Relaxed structures from a DFT study of the As vacancy at the As core of the 30° Shockley partial in GaAs (F-43m)

They can include metastable forms and reference structures, such as a clean host or a free molecule. Learned potentials proposed many of the starting structures, and made any amorphous part.

The defect in the dipole's cell (As287Ga288), relaxed in r2SCAN:
575
Lattice="21.4436 -19.6645 0.9696 20.3312 19.6645 -0.8532 0 0 16.0337" pbc="T T T"
As 12.495 9.402 -0.362
Ga 28.725 10.259 -0.286
As 17.19 6.128 -0.186
As 24.154 6.128 -0.153
Ga 19.512 6.938 -0.154
Ga 26.46 6.952 -0.205
As 19.485 9.392 -0.165
As 26.43 9.405 -0.209
Ga 14.826 10.214 -0.235
Ga 21.801 10.206 -0.159
As 14.852 12.675 -0.206
Ga 17.254 3.676 -0.123
Ga 24.22 3.674 -0.099
As 21.801 12.658 -0.121
Ga 17.183 13.487 -0.133
Ga 24.111 13.478 -0.147
As 24.124 15.923 -0.061
As 17.25 15.945 -0.045
Ga 19.583 16.775 -0.02
As 12.804 -0.444 0.121
Ga 26.859 -2.862 0.235
Ga 12.899 -2.91 0.251
Ga 10.667 -6.113 0.424
As 10.602 -3.667 0.397
As 31.64 -3.589 0.395
Ga 31.62 -6.073 0.495
As 8.383 -6.971 0.601
Ga 6.081 -2.898 0.755
Ga 33.996 -2.807 0.862
As 6.252 -0.454 0.913
Ga 3.998 0.403 0.927
As 41.231 -0.426 1.101
Ga 38.942 0.412 1.165
As 4.267 2.85 1.204
As 34.164 -0.364 1.285
Ga 6.666 3.563 1.256
As 6.668 6.06 1.363
Ga 34.489 3.759 1.505
As 34.524 6.204 1.535
Ga 8.987 6.909 1.553
Ga 11.326 10.247 1.616
As 11.427 2.816 1.703
As 32.192 2.999 1.677
As 13.69 6.131 1.723
Ga 29.91 7.014 1.672
As 29.888 9.454 1.692
As 9.405 -0.524 1.817
Ga 13.732 3.675 1.808
Ga 27.681 3.686 1.85
As 27.624 6.143 1.789
Ga 16.014 6.945 1.804
As 15.999 9.403 1.783
As 22.959 9.389 1.842
Ga 18.323 10.213 1.836
Ga 25.269 10.209 1.806
As 25.26 12.657 1.841
As 18.425 2.855 1.904
As 25.384 2.857 1.908
Ga 20.741 3.667 1.916
As 20.677 6.121 1.859
Ga 22.99 6.937 1.851
As 18.336 12.671 1.874
Ga 20.657 13.488 1.893
As 23.217 -0.424 2.041
As 30.044 -0.408 1.954
Ga 18.535 0.404 2.04
Ga 25.518 0.402 2.006
As 20.704 15.945 1.983
Ga 23.021 16.777 1.964
As 16.222 -0.413 2.069
Ga 11.581 0.388 2.108
As 18.738 -16.788 2.211
Ga 21.056 -15.965 2.176
As 21.037 -3.688 2.181
Ga 16.369 -2.866 2.192
Ga 23.352 -2.877 2.186
As 21.115 -13.508 2.255
Ga 16.499 -12.662 2.312
Ga 23.44 -12.699 2.262
As 16.499 -10.212 2.331
As 23.456 -10.239 2.29
Ga 18.81 -9.405 2.289
Ga 25.784 -9.434 2.334
As 18.785 -6.951 2.266
As 25.77 -6.972 2.305
Ga 14.13 -6.131 2.334
Ga 21.099 -6.143 2.253
As 14.07 -3.679 2.271
As 28.05 -3.684 2.282
Ga 30.371 -2.823 2.32
Ga 11.855 -9.37 2.441
As 11.816 -6.912 2.441
Ga 28.093 -6.143 2.377
Ga 32.17 0.658 2.38
As 30.451 -10.273 2.483
As 32.79 -6.939 2.535
Ga 9.508 -2.851 2.451
Ga 7.231 -6.182 2.631
As 7.244 -3.753 2.697
Ga 35.13 -6.151 2.756
As 35.187 -3.691 2.844
Ga 37.543 -2.889 2.937
Ga 7.499 0.379 2.947
As 2.871 -0.423 2.954
Ga 0.581 0.412 3.028
As 37.791 -0.434 3.15
Ga 35.508 0.374 3.251
As 7.783 2.816 3.334
As 35.618 2.865 3.462
Ga 10.15 3.584 3.62
As 10.162 6.071 3.599
Ga 33.373 7.02 3.552
As 12.492 9.406 3.649
Ga 31.086 3.855 3.69
As 31.05 6.271 3.679
Ga 12.487 6.93 3.699
Ga 28.735 10.231 3.722
As 14.927 2.852 3.842
As 28.843 2.864 3.841
As 17.189 6.125 3.823
Ga 26.464 6.951 3.8
As 19.486 9.393 3.843
As 26.43 9.401 3.798
Ga 14.823 10.22 3.775
Ga 21.803 10.209 3.85
As 14.843 12.684 3.806
As 21.915 2.85 3.928
Ga 17.248 3.67 3.891
Ga 24.219 3.669 3.906
As 24.158 6.123 3.853
Ga 19.51 6.937 3.856
As 21.809 12.665 3.887
Ga 17.174 13.49 3.881
Ga 24.122 13.485 3.86
As 24.163 15.941 3.942
As 19.744 -0.419 4.037
Ga 22.046 0.397 4.028
Ga 28.914 0.382 3.977
As 17.229 15.948 3.977
Ga 19.557 16.776 3.998
As 26.628 -0.424 4.052
Ga 15.037 0.404 4.07
As 22.203 -16.789 4.173
Ga 17.583 -15.961 4.23
Ga 24.543 -15.972 4.176
As 17.557 -3.685 4.193
As 24.529 -3.7 4.214
Ga 19.863 -2.872 4.17
As 12.726 -0.431 4.161
As 17.642 -13.501 4.3
As 24.599 -13.514 4.269
Ga 19.956 -12.687 4.265
Ga 26.941 -12.728 4.321
As 26.961 -10.254 4.347
As 19.967 -10.228 4.291
Ga 15.341 -9.399 4.343
Ga 22.287 -9.42 4.289
As 15.311 -6.951 4.321
As 22.266 -6.963 4.267
Ga 24.589 -6.156 4.293
Ga 17.618 -6.138 4.267
Ga 12.911 -2.877 4.288
Ga 26.847 -2.871 4.25
As 13.032 -10.203 4.415
As 29.298 -6.941 4.407
As 31.657 -3.584 4.399
Ga 29.287 -9.417 4.458
Ga 10.663 -6.116 4.481
Ga 31.627 -6.07 4.5
As 10.61 -3.652 4.492
As 8.382 -6.992 4.611
Ga 6.15 -2.913 4.736
Ga 34.037 -2.843 4.855
As 6.332 -0.452 4.923
Ga 32.255 0.655 4.865
Ga 4.046 0.412 4.973
As 41.168 -0.423 5.127
Ga 38.877 0.416 5.204
As 4.244 2.87 5.22
As 34.379 -0.427 5.28
Ga 6.59 3.688 5.295
As 6.646 6.143 5.389
Ga 34.51 3.77 5.483
As 34.529 6.215 5.541
As 32.229 2.982 5.641
Ga 8.987 6.932 5.561
Ga 11.326 10.257 5.624
As 11.382 2.785 5.708
As 13.676 6.114 5.731
Ga 29.903 7.01 5.712
As 29.889 9.443 5.716
Ga 13.716 3.649 5.807
Ga 27.672 3.684 5.828
As 27.617 6.139 5.799
Ga 16.006 6.935 5.81
As 15.994 9.395 5.789
As 22.958 9.387 5.85
Ga 18.321 10.207 5.843
Ga 25.268 10.2 5.814
As 30.241 -0.35 5.949
As 18.441 2.856 5.909
As 25.376 2.853 5.917
Ga 20.75 3.669 5.923
As 20.682 6.122 5.865
Ga 22.994 6.935 5.856
As 25.254 12.647 5.852
As 18.336 12.665 5.879
Ga 20.656 13.485 5.898
As 16.304 -0.422 6.035
Ga 18.592 0.405 6.027
Ga 25.479 0.398 6.04
As 20.707 15.941 5.981
Ga 23.023 16.776 5.961
As 23.188 -0.429 6.061
As 18.723 -16.785 6.222
Ga 21.045 -15.96 6.186
As 21.031 -3.691 6.192
Ga 16.402 -2.875 6.195
Ga 23.346 -2.882 6.198
Ga 11.613 0.374 6.228
As 21.11 -13.504 6.263
Ga 16.504 -12.659 6.318
Ga 23.435 -12.69 6.273
As 16.499 -10.21 6.342
As 23.456 -10.231 6.298
Ga 18.811 -9.405 6.299
Ga 25.786 -9.428 6.341
As 18.781 -6.952 6.277
As 25.779 -6.964 6.312
Ga 14.154 -6.158 6.335
Ga 21.096 -6.146 6.263
As 14.112 -3.708 6.262
As 28.073 -3.664 6.286
Ga 30.399 -2.785 6.319
Ga 11.874 -9.431 6.439
As 11.858 -6.995 6.426
Ga 28.105 -6.128 6.383
As 30.45 -10.257 6.492
As 32.787 -6.931 6.546
Ga 7.227 -6.212 6.638
Ga 9.517 -3.005 6.614
As 7.219 -3.776 6.726
Ga 35.126 -6.146 6.776
As 35.171 -3.685 6.881
As 2.844 -0.422 6.946
Ga 37.521 -2.873 6.959
Ga 0.567 0.417 7.014
Ga 7.33 0.427 6.997
As 9.507 -0.612 7.238
As 37.712 -0.412 7.207
Ga 35.414 0.452 7.339
As 7.753 2.847 7.315
As 35.601 2.914 7.482
Ga 10.142 3.603 7.621
As 10.154 6.083 7.604
Ga 33.369 7.011 7.572
Ga 31.087 3.735 7.679
As 31.069 6.188 7.682
Ga 12.486 6.934 7.703
As 12.492 9.408 7.655
Ga 28.723 10.228 7.731
As 14.951 2.853 7.839
As 28.814 2.886 7.841
As 17.196 6.133 7.828
Ga 26.458 6.94 7.812
As 26.426 9.389 7.808
Ga 14.826 10.216 7.781
As 14.851 12.677 7.811
Ga 28.997 0.44 7.913
As 21.917 2.849 7.94
Ga 17.263 3.681 7.891
Ga 24.221 3.67 7.917
As 24.152 6.122 7.863
Ga 19.516 6.941 7.862
As 19.487 9.395 7.851
Ga 21.803 10.208 7.858
As 21.802 12.662 7.896
Ga 17.181 13.488 7.885
Ga 24.113 13.477 7.869
As 24.133 15.929 7.948
As 26.695 -0.413 8.03
Ga 15.209 0.413 8.037
As 17.244 15.946 7.974
Ga 19.575 16.777 8.003
As 12.966 -0.462 8.108
As 19.736 -0.42 8.061
Ga 22.034 0.395 8.052
As 22.191 -16.786 8.183
Ga 17.585 -15.955 8.249
Ga 24.522 -15.961 8.195
As 17.557 -3.688 8.214
As 24.539 -3.696 8.222
Ga 19.863 -2.874 8.186
As 17.642 -13.496 8.312
As 24.591 -13.505 8.281
Ga 19.958 -12.686 8.279
As 19.971 -10.228 8.301
Ga 22.291 -9.419 8.302
As 15.307 -6.957 8.343
As 22.271 -6.961 8.276
Ga 24.596 -6.157 8.303
Ga 17.616 -6.142 8.283
Ga 12.978 -2.923 8.281
Ga 26.858 -2.863 8.251
Ga 26.925 -12.698 8.356
As 26.954 -10.235 8.369
Ga 15.334 -9.407 8.358
As 29.293 -6.938 8.419
As 31.64 -3.584 8.412
As 13.021 -10.203 8.452
Ga 29.285 -9.413 8.471
Ga 10.728 -6.297 8.48
Ga 31.621 -6.068 8.512
As 10.749 -3.891 8.482
As 8.391 -7.008 8.615
Ga 6.102 -2.911 8.751
Ga 33.996 -2.804 8.879
As 6.144 -0.442 8.925
Ga 3.908 0.428 9.007
As 41.221 -0.425 9.14
Ga 38.935 0.413 9.192
As 4.225 2.873 9.232
As 34.166 -0.361 9.301
Ga 6.588 3.668 9.316
As 6.642 6.127 9.405
Ga 34.49 3.759 9.526
As 34.525 6.203 9.559
Ga 8.982 6.924 9.575
Ga 11.325 10.251 9.633
As 11.434 2.821 9.679
As 32.192 3 9.696
As 13.692 6.134 9.732
Ga 29.909 7.009 9.693
As 29.888 9.448 9.717
As 9.579 -0.624 9.768
Ga 13.749 3.679 9.799
As 27.623 6.14 9.809
Ga 16.018 6.948 9.817
As 16 9.404 9.799
Ga 25.271 10.208 9.821
As 18.439 2.857 9.918
As 25.384 2.856 9.926
Ga 20.75 3.672 9.932
Ga 27.681 3.683 9.868
As 20.682 6.124 9.875
Ga 22.994 6.939 9.868
As 22.962 9.391 9.859
Ga 18.324 10.215 9.853
As 18.337 12.671 9.891
As 25.264 12.655 9.853
Ga 20.658 13.488 9.911
As 30.042 -0.408 9.971
Ga 11.757 0.408 10.018
Ga 25.518 0.401 10.025
As 20.706 15.944 9.996
Ga 23.025 16.774 9.98
As 16.307 -0.422 10.078
As 23.217 -0.425 10.062
Ga 18.596 0.408 10.063
As 18.734 -16.786 10.234
Ga 21.051 -15.962 10.206
As 21.041 -3.689 10.201
Ga 16.401 -2.876 10.22
Ga 23.355 -2.878 10.205
As 21.113 -13.506 10.278
Ga 16.5 -12.664 10.332
Ga 23.438 -12.697 10.295
As 23.454 -10.238 10.315
Ga 18.812 -9.407 10.308
As 18.787 -6.953 10.287
As 25.77 -6.974 10.331
Ga 21.101 -6.145 10.272
As 14.106 -3.705 10.305
As 28.048 -3.683 10.301
Ga 30.369 -2.822 10.338
As 16.5 -10.214 10.353
Ga 25.784 -9.437 10.37
Ga 14.146 -6.155 10.357
Ga 28.092 -6.142 10.398
Ga 9.572 -3.006 10.424
Ga 32.169 0.658 10.397
As 30.449 -10.263 10.503
Ga 11.867 -9.407 10.492
As 11.842 -6.96 10.526
As 32.789 -6.936 10.552
Ga 7.236 -6.191 10.632
As 7.258 -3.759 10.694
Ga 35.13 -6.15 10.774
Ga 7.494 0.35 10.834
As 35.186 -3.69 10.862
Ga 37.541 -2.889 10.957
As 2.862 -0.432 11.028
Ga 0.575 0.412 11.074
As 37.786 -0.435 11.175
Ga 35.504 0.372 11.272
As 7.802 2.782 11.293
As 35.617 2.863 11.482
Ga 10.155 3.58 11.594
As 10.164 6.066 11.61
Ga 33.375 7.014 11.584
Ga 31.086 3.856 11.71
As 31.05 6.271 11.701
Ga 12.489 6.927 11.708
As 12.492 9.402 11.664
Ga 28.737 10.254 11.74
As 14.94 2.86 11.845
As 17.194 6.13 11.837
Ga 26.467 6.96 11.818
As 26.435 9.413 11.817
Ga 14.823 10.218 11.791
As 14.843 12.682 11.822
As 21.919 2.853 11.947
As 28.843 2.865 11.861
Ga 17.263 3.678 11.902
Ga 24.221 3.674 11.925
As 24.162 6.129 11.87
Ga 19.515 6.941 11.872
As 19.49 9.396 11.859
Ga 21.807 10.213 11.867
As 21.816 12.667 11.902
Ga 17.175 13.488 11.898
Ga 24.13 13.491 11.874
As 24.181 15.941 11.943
Ga 15.13 0.42 12.048
Ga 28.913 0.383 11.996
As 17.231 15.945 11.994
Ga 19.562 16.772 12.014
As 12.823 -0.454 12.07
As 19.757 -0.417 12.076
As 26.627 -0.423 12.073
Ga 22.055 0.4 12.057
As 22.204 -16.79 12.204
Ga 24.546 -15.978 12.23
As 17.57 -3.687 12.225
As 24.53 -3.698 12.235
Ga 19.873 -2.871 12.195
Ga 17.581 -15.961 12.253
As 17.642 -13.501 12.321
As 24.599 -13.52 12.304
Ga 19.955 -12.686 12.289
As 19.967 -10.228 12.312
Ga 22.287 -9.419 12.313
As 22.266 -6.962 12.288
Ga 24.589 -6.155 12.316
Ga 17.624 -6.141 12.291
Ga 12.897 -2.911 12.293
Ga 26.847 -2.87 12.27
Ga 26.946 -12.746 12.396
As 26.962 -10.267 12.39
Ga 15.345 -9.4 12.368
As 15.318 -6.952 12.353
As 29.296 -6.944 12.428
As 31.655 -3.587 12.417
As 13.039 -10.211 12.464
Ga 29.286 -9.421 12.485
Ga 31.625 -6.072 12.519
Ga 10.646 -6.047 12.519
As 8.38 -6.963 12.631
As 10.567 -3.55 12.573
Ga 6.165 -2.883 12.739
Ga 34.035 -2.845 12.873
Ga 32.252 0.653 12.883
As 6.528 -0.468 12.954
Ga 4.191 0.37 12.991
As 41.16 -0.428 13.157
Ga 38.872 0.415 13.229
As 4.297 2.833 13.242
As 34.375 -0.43 13.299
Ga 6.689 3.523 13.378
As 6.681 6.031 13.431
Ga 34.51 3.764 13.504
As 34.532 6.207 13.565
Ga 8.99 6.904 13.588
Ga 11.324 10.247 13.642
As 11.37 2.81 13.717
As 32.228 2.98 13.659
As 13.675 6.113 13.744
Ga 29.904 7.024 13.729
As 29.887 9.462 13.734
Ga 13.741 3.651 13.822
Ga 27.673 3.691 13.846
As 27.619 6.148 13.817
Ga 16.009 6.932 13.826
As 15.994 9.392 13.805
Ga 25.276 10.223 13.832
As 18.437 2.859 13.928
As 25.377 2.858 13.935
Ga 20.75 3.672 13.94
As 20.684 6.126 13.883
Ga 22.997 6.943 13.874
As 22.966 9.397 13.867
Ga 18.321 10.205 13.86
As 18.339 12.663 13.895
As 25.27 12.675 13.868
Ga 20.66 13.483 13.913
As 30.24 -0.352 13.966
As 20.718 15.938 13.994
Ga 23.041 16.767 13.969
As 16.278 -0.416 14.069
As 23.191 -0.425 14.088
Ga 18.578 0.409 14.056
Ga 25.482 0.402 14.062
Ga 11.898 0.468 14.088
As 18.724 -16.786 14.243
Ga 21.046 -15.964 14.213
As 21.035 -3.689 14.216
Ga 16.391 -2.871 14.212
Ga 23.348 -2.878 14.218
As 21.11 -13.506 14.286
Ga 16.505 -12.659 14.338
Ga 23.436 -12.694 14.301
As 23.457 -10.234 14.321
Ga 18.812 -9.404 14.32
As 18.784 -6.951 14.3
As 25.779 -6.965 14.334
Ga 21.098 -6.143 14.284
As 14.094 -3.688 14.289
As 28.073 -3.665 14.305
Ga 30.398 -2.787 14.337
As 16.501 -10.209 14.365
Ga 25.787 -9.429 14.37
Ga 14.145 -6.139 14.355
Ga 28.104 -6.129 14.403
As 30.451 -10.279 14.51
Ga 11.862 -9.389 14.464
As 11.836 -6.938 14.46
As 32.786 -6.939 14.563
Ga 9.376 -2.439 14.619
Ga 7.242 -6.146 14.661
Ga 35.125 -6.15 14.793
As 7.235 -3.708 14.752
As 35.171 -3.689 14.897
As 2.892 -0.437 14.93
Ga 37.522 -2.878 14.975
Ga 0.606 0.412 15.016
As 37.706 -0.417 15.225
Ga 8.018 -0.109 15.181
Ga 35.41 0.448 15.358
As 7.912 2.559 15.362
As 35.601 2.908 15.5
As 10.171 6.063 15.622
Ga 33.367 7.018 15.585
Ga 10.15 3.579 15.69
Ga 31.087 3.738 15.695
As 31.069 6.192 15.696
Ga 12.49 6.928 15.726
Ga 28.999 0.442 15.93
As 14.933 2.857 15.868
As 28.815 2.889 15.857
As 26.699 -0.411 16.048
Ga 15.105 0.41 16.048
As 21.914 2.852 15.959
As 19.717 -0.417 16.088
Ga 22.021 0.398 16.073
As 22.215 -16.792 16.195
Ga 24.558 -15.985 16.207
As 17.547 -3.68 16.232
As 24.54 -3.692 16.239
Ga 19.855 -2.87 16.203
Ga 17.583 -15.957 16.265
As 17.641 -13.498 16.33
As 24.606 -13.524 16.294
Ga 19.956 -12.685 16.296
As 19.971 -10.228 16.319
Ga 22.29 -9.417 16.319
As 22.272 -6.96 16.293
Ga 24.595 -6.15 16.319
Ga 17.61 -6.135 16.299
Ga 26.95 -12.739 16.367
As 26.962 -10.264 16.381
Ga 15.332 -9.396 16.374
As 15.3 -6.944 16.36
As 29.294 -6.947 16.435
As 13.019 -10.192 16.459
Ga 29.287 -9.425 16.486
